Relaxed structures: Rb2LiRhBr6

A uniaxial stress strained Rb2LiRhBr6 along [11-20]. Positive strain is tensile. Indices refer to the conventional cell of the ordered crystal (P-3m1). The atoms and the rest of the lattice relaxed, so that the only stress is the imposed one.

Rb2LiRhBr6 (P-3m1), relaxed in r2SCAN:
{"group": "P-3m1", "cell": {"a": 7.38, "c": 6.43}, "sites": [["Br", "6i", 0.1594, 0.3189, 0.7275], ["Li", "1a", 0, 0, 0], ["Rb", "2d", "1/3", "2/3", 0.2857], ["Rh", "1b", 0, 0, 0.5]]}

Rb2LiRhBr6 (P-3m1), +1% uniaxial strain along [11-20], relaxed in r2SCAN:
{"group": "C2/m", "cell": {"a": 12.739, "b": 7.454, "c": 6.426, "beta": 90.52}, "sites": [["Br", "4i", 0.1601, 0, 0.7302], ["Br", "8j", 0.0797, 0.2374, 0.274], ["Li", "2a", 0, 0, 0], ["Rb", "4i", 0.1671, 0.5, 0.7135], ["Rh", "2c", 0, 0, 0.5]]}

Rb2LiRhBr6 (P-3m1), +1% uniaxial strain along [11-20], relaxed in PBEsol:
{"group": "C2/m", "cell": {"a": 12.555, "b": 7.345, "c": 6.39, "beta": 90.32}, "sites": [["Br", "4i", 0.1604, 0, 0.7285], ["Br", "8j", 0.08, 0.2379, 0.2744], ["Li", "2a", 0, 0, 0], ["Rb", "4i", 0.1668, 0.5, 0.7067], ["Rh", "2c", 0, 0, 0.5]]}

Rb2LiRhBr6 (P-3m1), +2% uniaxial strain along [11-20], relaxed in r2SCAN:
{"group": "C2/m", "cell": {"a": 12.695, "b": 7.528, "c": 6.422, "beta": 91.06}, "sites": [["Br", "4i", 0.1608, 0, 0.733], ["Br", "8j", 0.0797, 0.2356, 0.2755], ["Li", "2a", 0, 0, 0], ["Rb", "4i", 0.1676, 0.5, 0.7126], ["Rh", "2c", 0, 0, 0.5]]}

Rb2LiRhBr6 (P-3m1), +2% uniaxial strain along [11-20], relaxed in PBEsol:
{"group": "C2/m", "cell": {"a": 12.513, "b": 7.418, "c": 6.386, "beta": 90.65}, "sites": [["Br", "4i", 0.1609, 0, 0.7304], ["Br", "8j", 0.08, 0.2361, 0.2755], ["Li", "2a", 0, 0, 0], ["Rb", "4i", 0.167, 0.5, 0.7056], ["Rh", "2c", 0, 0, 0.5]]}

Rb2LiRhBr6 (P-3m1), +3% uniaxial strain along [11-20], relaxed in r2SCAN (doubtful: two programs disagree under PBEsol):
{"group": "C2/m", "cell": {"a": 12.651, "b": 7.602, "c": 6.42, "beta": 91.61}, "sites": [["Br", "4i", 0.1615, 0, 0.7359], ["Br", "8j", 0.0797, 0.2338, 0.277], ["Li", "2a", 0, 0, 0], ["Rb", "4i", 0.1681, 0.5, 0.7117], ["Rh", "2c", 0, 0, 0.5]]}

Rb2LiRhBr6 (P-3m1), +3% uniaxial strain along [11-20], relaxed in PBEsol (doubtful: two programs disagree under PBEsol):
{"group": "C2/m", "cell": {"a": 12.47, "b": 7.49, "c": 6.383, "beta": 90.99}, "sites": [["Br", "4i", 0.1615, 0, 0.7323], ["Br", "8j", 0.0801, 0.2342, 0.2765], ["Li", "2a", 0, 0, 0], ["Rb", "4i", 0.1672, 0.5, 0.7045], ["Rh", "2c", 0, 0, 0.5]]}

Rb2LiRhBr6 (P-3m1), +3% uniaxial strain along [11-20], other dimensions held, relaxed in r2SCAN:
{"group": "C2/m", "cell": {"a": 12.783, "b": 7.602, "c": 6.43, "beta": 90.0}, "sites": [["Br", "4i", 0.1592, 0, 0.7286], ["Br", "8j", 0.08, 0.2337, 0.274], ["Li", "2a", 0, 0, 0], ["Rb", "4i", 0.1661, 0.5, 0.7087], ["Rh", "2c", 0, 0, 0.5]]}

Rb2LiRhBr6 (P-3m1), +3% uniaxial strain along [11-20], other dimensions held, relaxed in PBEsol:
{"group": "C2/m", "cell": {"a": 12.596, "b": 7.49, "c": 6.395, "beta": 90.0}, "sites": [["Br", "4i", 0.1595, 0, 0.7277], ["Br", "8j", 0.0801, 0.2341, 0.2748], ["Li", "2a", 0, 0, 0], ["Rb", "4i", 0.1661, 0.5, 0.7019], ["Rh", "2c", 0, 0, 0.5]]}
